Relaxed structures from a DFT study of HfCl4 adsorbed on bare WC(0001), ending in W

They can include metastable forms and reference structures, such as a clean host or a free molecule. Learned potentials proposed many of the starting structures, and made any amorphous part.

A slab (C36Cl4HfW48), relaxed in r2SCAN+rVV10 with the first 36 atoms held:
89
Lattice="10.0706 0 0 -5.0353 8.7213 0 0 0 29" pbc="T T F"
W 0 0 5
W 5.035 0 5
W 2.518 1.454 5
W 7.553 1.454 5
W 0 2.907 5
W 5.035 2.907 5
W -2.518 4.361 5
W 2.518 4.361 5
W 0 5.814 5
W 5.035 5.814 5
W -2.518 7.268 5
W 2.518 7.268 5
C 1.679 0 6.416
C 6.714 0 6.416
C -0.839 1.454 6.416
C 4.196 1.454 6.416
C 1.679 2.907 6.416
C 6.714 2.907 6.416
C -0.839 4.361 6.416
C 4.196 4.361 6.416
C -3.357 5.814 6.416
C 1.679 5.814 6.416
C -0.839 7.268 6.416
C 4.196 7.268 6.416
W 0 0 7.833
W 5.035 0 7.833
W 2.518 1.454 7.833
W 7.553 1.454 7.833
W 0 2.907 7.833
W 5.035 2.907 7.833
W -2.518 4.361 7.833
W 2.518 4.361 7.833
W 0 5.814 7.833
W 5.035 5.814 7.833
W -2.518 7.268 7.833
W 2.518 7.268 7.833
C 1.681 0 9.253
C 6.715 0 9.253
C -0.839 1.453 9.251
C 4.199 1.457 9.254
C 1.682 2.91 9.252
C 6.713 2.909 9.257
C -0.843 4.362 9.252
C 4.199 4.359 9.263
C 1.678 5.814 9.256
C 6.711 5.813 9.26
C -0.842 7.269 9.252
C 4.197 7.267 9.258
W 0.003 0.001 10.666
W 5.035 0.001 10.664
W 2.523 1.455 10.664
W 7.553 1.457 10.668
W -0.001 2.908 10.659
W 5.037 2.908 10.683
W 2.521 4.359 10.674
W 7.55 4.358 10.675
W -0.004 5.816 10.666
W 5.036 5.811 10.68
W -2.519 7.266 10.671
W 2.515 7.269 10.669
C 1.683 0.006 12.1
C -0.832 1.454 12.092
C 4.204 1.455 12.108
C 1.679 2.905 12.086
C 6.71 2.906 12.128
C 4.201 4.332 12.142
C -0.838 4.358 12.09
C 1.667 5.816 12.115
C 6.716 5.798 12.129
C -0.845 7.269 12.096
C 4.178 7.296 12.103
C 1.679 8.716 12.091
W 7.57 1.418 13.445
W 2.524 1.456 13.444
W 0.023 2.916 13.431
W -0.027 5.811 13.448
W -0.007 8.702 13.443
W 0.011 0.035 13.459
W 5.054 2.862 13.542
W -2.486 4.328 13.501
W 2.475 4.348 13.466
W 5.041 5.838 13.463
W -2.523 7.296 13.463
W 2.518 7.295 13.473
Cl 3.305 5.801 15.4
Hf 5.912 4.916 15.993
Cl -1.895 4.253 16.124
Cl 4.812 2.805 16.205
Cl 5.835 6.606 17.613

A slab (C36Cl4HfW48), relaxed in r2SCAN+rVV10 with the first 36 atoms held:
89
Lattice="10.0706 0 0 -5.0353 8.7213 0 0 0 29" pbc="T T F"
W 0 0 5
W 5.035 0 5
W 2.518 1.454 5
W 7.553 1.454 5
W 0 2.907 5
W 5.035 2.907 5
W -2.518 4.361 5
W 2.518 4.361 5
W 0 5.814 5
W 5.035 5.814 5
W -2.518 7.268 5
W 2.518 7.268 5
C 1.679 0 6.416
C 6.714 0 6.416
C -0.839 1.454 6.416
C 4.196 1.454 6.416
C 1.679 2.907 6.416
C 6.714 2.907 6.416
C -0.839 4.361 6.416
C 4.196 4.361 6.416
C -3.357 5.814 6.416
C 1.679 5.814 6.416
C -0.839 7.268 6.416
C 4.196 7.268 6.416
W 0 0 7.833
W 5.035 0 7.833
W 2.518 1.454 7.833
W 7.553 1.454 7.833
W 0 2.907 7.833
W 5.035 2.907 7.833
W -2.518 4.361 7.833
W 2.518 4.361 7.833
W 0 5.814 7.833
W 5.035 5.814 7.833
W -2.518 7.268 7.833
W 2.518 7.268 7.833
C 1.679 0 9.255
C 6.713 0 9.262
C -0.839 1.453 9.255
C 4.199 1.45 9.257
C 1.676 2.906 9.254
C 6.713 2.909 9.26
C -0.84 4.36 9.253
C 4.196 4.361 9.254
C -3.359 5.816 9.254
C 1.677 5.813 9.26
C -0.836 7.271 9.256
C 4.197 7.269 9.256
W 0.006 0.001 10.672
W 5.045 0 10.683
W 2.52 1.45 10.664
W 7.552 1.455 10.671
W -0.002 2.903 10.668
W 5.03 2.908 10.669
W -2.52 4.368 10.664
W 2.514 4.355 10.664
W -0.005 5.814 10.669
W 5.033 5.819 10.668
W -2.515 7.273 10.664
W 2.517 7.268 10.671
C -0.818 1.432 12.114
C 4.206 1.434 12.118
C 1.671 2.892 12.097
C 6.692 2.945 12.104
C -0.842 4.355 12.095
C 4.194 4.364 12.096
C -3.364 5.827 12.097
C 1.657 5.774 12.104
C -0.83 7.284 12.117
C 4.218 7.288 12.115
C -3.362 8.72 12.102
C 1.69 8.72 12.143
W 2.514 1.448 13.441
W -2.522 7.273 13.441
W 0.012 0 13.516
W 7.577 1.505 13.454
W 0.004 2.905 13.452
W 4.986 2.917 13.459
W 2.544 4.292 13.463
W -2.49 4.429 13.463
W -0.049 5.802 13.459
W 5.039 5.816 13.452
W 2.541 7.216 13.452
W -0.015 8.719 13.543
Cl 6.698 2.984 15.287
Cl 1.663 5.736 15.288
Hf 2.597 8.72 15.696
Cl 0.21 8.719 16.197
Cl 9.969 0.002 16.346

A slab (C36Cl4HfW48), relaxed in rev-vdW-DF2 with the first 36 atoms held:
89
Lattice="10.1008 0 0 -5.0504 8.7475 0 0 0 29.087" pbc="T T F"
W 0 0 5.015
W 5.05 0 5.015
W 2.526 1.458 5.015
W 7.576 1.458 5.015
W 0 2.916 5.015
W 5.05 2.916 5.015
W -2.526 4.374 5.015
W 2.526 4.374 5.015
W 0 5.831 5.015
W 5.05 5.831 5.015
W -2.526 7.29 5.015
W 2.526 7.29 5.015
C 1.684 0 6.435
C 6.734 0 6.435
C -0.842 1.458 6.435
C 4.209 1.458 6.435
C 1.684 2.916 6.435
C 6.734 2.916 6.435
C -0.841 4.374 6.435
C 4.209 4.374 6.435
C -3.367 5.831 6.435
C 1.684 5.831 6.435
C -0.842 7.29 6.435
C 4.209 7.29 6.435
W 0 0 7.857
W 5.05 0 7.857
W 2.526 1.458 7.857
W 7.576 1.458 7.857
W 0 2.916 7.857
W 5.05 2.916 7.857
W -2.526 4.374 7.857
W 2.526 4.374 7.857
W 0 5.831 7.857
W 5.05 5.831 7.857
W -2.526 7.29 7.857
W 2.526 7.29 7.857
C 1.686 0 9.28
C 6.735 0 9.28
C -0.842 1.458 9.278
C 4.211 1.461 9.281
C 1.687 2.919 9.279
C 6.733 2.918 9.284
C -0.845 4.374 9.28
C 4.211 4.372 9.288
C 1.683 5.831 9.282
C 6.731 5.831 9.287
C -0.844 7.29 9.279
C 4.21 7.289 9.284
W 0.002 0.001 10.699
W 5.05 0.002 10.698
W 2.531 1.459 10.698
W 7.575 1.462 10.702
W 0 2.917 10.693
W 5.052 2.916 10.715
W 2.528 4.372 10.706
W 7.573 4.372 10.707
W -0.003 5.833 10.7
W 5.051 5.828 10.711
W -2.527 7.287 10.706
W 2.523 7.291 10.701
C 1.687 0.006 12.136
C -0.835 1.46 12.129
C 4.218 1.461 12.146
C 1.686 2.915 12.124
C -0.838 4.371 12.127
C 1.674 5.835 12.149
C -0.847 7.291 12.133
C 4.191 7.316 12.138
C 1.683 8.742 12.129
C 6.729 2.916 12.162
C 4.215 4.346 12.173
C 6.735 5.815 12.165
W 0.012 0.033 13.499
W 7.593 1.424 13.485
W 2.532 1.458 13.486
W 0.024 2.925 13.473
W -2.495 4.339 13.54
W 2.485 4.362 13.508
W -0.021 5.831 13.489
W 5.055 5.852 13.504
W -2.529 7.317 13.506
W 2.524 7.317 13.513
W -0.009 8.728 13.485
W 5.067 2.881 13.581
Cl 3.307 5.822 15.447
Hf 5.969 4.956 16.025
Cl -1.87 4.223 16.14
Cl 4.837 2.837 16.226
Cl 5.93 6.71 17.591

A slab (C36Cl4HfW48), relaxed in vdW-DF2 with the first 36 atoms held:
89
Lattice="10.3133 0 0 -5.1566 8.9315 0 0 0 29.6989" pbc="T T F"
W 0 0 5.12
W 5.156 0 5.12
W 2.579 1.489 5.12
W 7.735 1.489 5.12
W 0 2.977 5.12
W 5.156 2.977 5.12
W -2.579 4.466 5.12
W 2.579 4.466 5.12
W 0 5.954 5.12
W 5.156 5.954 5.12
W -2.579 7.443 5.12
W 2.579 7.443 5.12
C 1.719 0 6.571
C 6.876 0 6.571
C -0.859 1.489 6.571
C 4.297 1.489 6.571
C 1.719 2.977 6.571
C 6.876 2.977 6.571
C -0.859 4.466 6.571
C 4.297 4.466 6.571
C -3.438 5.954 6.571
C 1.72 5.954 6.571
C -0.859 7.443 6.571
C 4.297 7.443 6.571
W 0 0 8.022
W 5.156 0 8.022
W 2.579 1.489 8.022
W 7.735 1.489 8.022
W 0 2.977 8.022
W 5.156 2.977 8.022
W -2.579 4.466 8.022
W 2.579 4.466 8.022
W 0 5.954 8.022
W 5.156 5.954 8.022
W -2.579 7.443 8.022
W 2.579 7.443 8.022
C 1.721 0 9.472
C 6.877 -0.001 9.473
C -0.86 1.488 9.47
C 4.3 1.492 9.474
C 1.722 2.981 9.471
C 6.874 2.979 9.478
C -0.863 4.466 9.472
C 4.3 4.465 9.484
C 1.719 5.954 9.475
C 6.872 5.953 9.481
C -0.862 7.444 9.471
C 4.298 7.442 9.477
W 0.002 0.001 10.918
W 5.157 0.002 10.916
W 2.584 1.491 10.916
W 7.734 1.492 10.921
W -0.001 2.978 10.911
W 5.159 2.978 10.938
W 2.582 4.465 10.927
W 7.731 4.464 10.93
W -0.003 5.955 10.918
W 5.156 5.951 10.936
W -2.58 7.441 10.924
W 2.577 7.443 10.922
C 1.724 0.007 12.381
C -0.852 1.489 12.373
C 4.307 1.491 12.392
C 1.722 2.98 12.369
C 6.872 2.977 12.414
C 4.304 4.442 12.431
C -0.859 4.462 12.373
C 6.873 5.938 12.42
C 1.709 5.955 12.398
C -0.865 7.444 12.377
C 4.279 7.468 12.389
C 1.721 8.923 12.375
W 0.02 2.986 13.745
W 0.012 0.036 13.771
W 2.587 1.487 13.758
W 7.756 1.452 13.759
W -2.545 4.429 13.819
W 2.525 4.441 13.785
W -0.025 5.952 13.758
W 5.183 5.978 13.795
W -2.58 7.48 13.779
W 2.573 7.484 13.788
W -0.012 8.91 13.757
W 5.173 2.934 13.853
Cl 3.334 5.94 15.833
Hf 6.043 5.049 16.419
Cl -1.959 4.384 16.599
Cl 4.942 2.886 16.677
Cl 5.951 6.821 18.02

A slab (C36Cl4HfW48), relaxed in rev-vdW-DF2 with the first 36 atoms held:
89
Lattice="10.1008 0 0 -5.0504 8.7475 0 0 0 29.087" pbc="T T F"
W 0 0 5.015
W 5.05 0 5.015
W 2.526 1.458 5.015
W 7.576 1.458 5.015
W 0 2.916 5.015
W 5.05 2.916 5.015
W -2.526 4.374 5.015
W 2.526 4.374 5.015
W 0 5.831 5.015
W 5.05 5.831 5.015
W -2.526 7.29 5.015
W 2.526 7.29 5.015
C 1.684 0 6.435
C 6.734 0 6.435
C -0.842 1.458 6.435
C 4.209 1.458 6.435
C 1.684 2.916 6.435
C 6.734 2.916 6.435
C -0.841 4.374 6.435
C 4.209 4.374 6.435
C -3.367 5.831 6.435
C 1.684 5.831 6.435
C -0.842 7.29 6.435
C 4.209 7.29 6.435
W 0 0 7.857
W 5.05 0 7.857
W 2.526 1.458 7.857
W 7.576 1.458 7.857
W 0 2.916 7.857
W 5.05 2.916 7.857
W -2.526 4.374 7.857
W 2.526 4.374 7.857
W 0 5.831 7.857
W 5.05 5.831 7.857
W -2.526 7.29 7.857
W 2.526 7.29 7.857
C 1.684 0 9.283
C 6.734 0 9.289
C -0.841 1.458 9.283
C 4.212 1.454 9.284
C 1.682 2.914 9.281
C 6.733 2.917 9.287
C -0.842 4.373 9.28
C 4.208 4.374 9.281
C -3.369 5.834 9.281
C 1.683 5.831 9.287
C -0.838 7.293 9.283
C 4.209 7.291 9.283
W 0.006 0.001 10.706
W 5.06 0 10.716
W 2.528 1.454 10.698
W 7.575 1.46 10.705
W -0.002 2.911 10.702
W 5.045 2.916 10.702
W -2.528 4.381 10.696
W 2.522 4.368 10.697
W -0.005 5.831 10.702
W 5.048 5.836 10.702
W -2.523 7.295 10.698
W 2.525 7.289 10.705
C 1.677 -0.001 12.139
C 1.677 2.901 12.134
C 6.714 2.953 12.138
C -0.844 4.368 12.131
C 4.206 4.377 12.133
C -3.374 5.844 12.134
C 1.663 5.793 12.137
C 6.746 0 12.181
C -0.822 1.436 12.152
C 4.221 1.438 12.155
C -0.83 7.306 12.154
C 4.229 7.311 12.153
W 2.525 1.455 13.481
W 7.598 1.515 13.498
W 0.004 2.916 13.494
W 5.004 2.926 13.501
W 2.55 4.307 13.505
W -2.498 4.443 13.504
W -0.047 5.819 13.5
W 5.054 5.833 13.493
W 2.546 7.234 13.496
W -2.527 7.294 13.481
W 0.014 0.002 13.558
W -0.009 8.745 13.585
Cl 6.711 3.002 15.333
Cl 1.66 5.743 15.335
Hf 2.627 8.746 15.742
Cl 0.219 8.746 16.225
Cl 10.055 0.001 16.316

A slab (C36Cl4HfW48), relaxed in vdW-DF2 with the first 36 atoms held:
89
Lattice="10.3133 0 0 -5.1566 8.9315 0 0 0 29.6989" pbc="T T F"
W 0 0 5.12
W 5.156 0 5.12
W 2.579 1.489 5.12
W 7.735 1.489 5.12
W 0 2.977 5.12
W 5.156 2.977 5.12
W -2.579 4.466 5.12
W 2.579 4.466 5.12
W 0 5.954 5.12
W 5.156 5.954 5.12
W -2.579 7.443 5.12
W 2.579 7.443 5.12
C 1.719 0 6.571
C 6.876 0 6.571
C -0.859 1.489 6.571
C 4.297 1.489 6.571
C 1.719 2.977 6.571
C 6.876 2.977 6.571
C -0.859 4.466 6.571
C 4.297 4.466 6.571
C -3.438 5.954 6.571
C 1.72 5.954 6.571
C -0.859 7.443 6.571
C 4.297 7.443 6.571
W 0 0 8.022
W 5.156 0 8.022
W 2.579 1.489 8.022
W 7.735 1.489 8.022
W 0 2.977 8.022
W 5.156 2.977 8.022
W -2.579 4.466 8.022
W 2.579 4.466 8.022
W 0 5.954 8.022
W 5.156 5.954 8.022
W -2.579 7.443 8.022
W 2.579 7.443 8.022
C 1.719 0 9.474
C 6.875 0.001 9.485
C -0.86 1.488 9.476
C 4.301 1.485 9.477
C 1.717 2.976 9.473
C 6.875 2.978 9.481
C -0.86 4.466 9.473
C 4.297 4.466 9.474
C 1.718 5.955 9.481
C 6.874 5.955 9.473
C -0.855 7.447 9.477
C 4.297 7.444 9.477
W 0.004 0.001 10.925
W 5.168 0 10.939
W 2.581 1.485 10.914
W 7.734 1.49 10.928
W -0.003 2.975 10.919
W 5.152 2.977 10.923
W -2.582 4.472 10.916
W 2.574 4.461 10.917
W -0.004 5.955 10.922
W 5.154 5.957 10.919
W -2.576 7.448 10.914
W 2.578 7.443 10.928
C 6.894 -0.001 12.444
C -0.845 1.468 12.399
C 4.308 1.471 12.404
C 1.714 2.964 12.379
C 6.856 3.011 12.395
C -0.865 4.466 12.378
C 4.291 4.463 12.38
C 1.699 5.918 12.395
C -3.443 5.965 12.379
C -0.849 7.457 12.403
C 4.312 7.462 12.4
C -3.442 8.93 12.38
W 0.02 0.002 13.814
W 2.57 1.483 13.752
W 7.766 1.545 13.788
W 0.006 2.972 13.763
W 5.099 2.988 13.776
W 2.608 4.389 13.78
W -2.545 4.545 13.78
W -0.058 5.94 13.776
W 5.162 5.96 13.762
W -2.587 7.449 13.751
W 2.607 7.388 13.786
W -0.026 8.928 13.858
Cl 6.845 3.1 15.705
Cl 1.687 5.83 15.708
Hf 2.647 8.929 16.109
Cl 5.364 -0.001 16.632
Cl 10.127 0.002 16.91
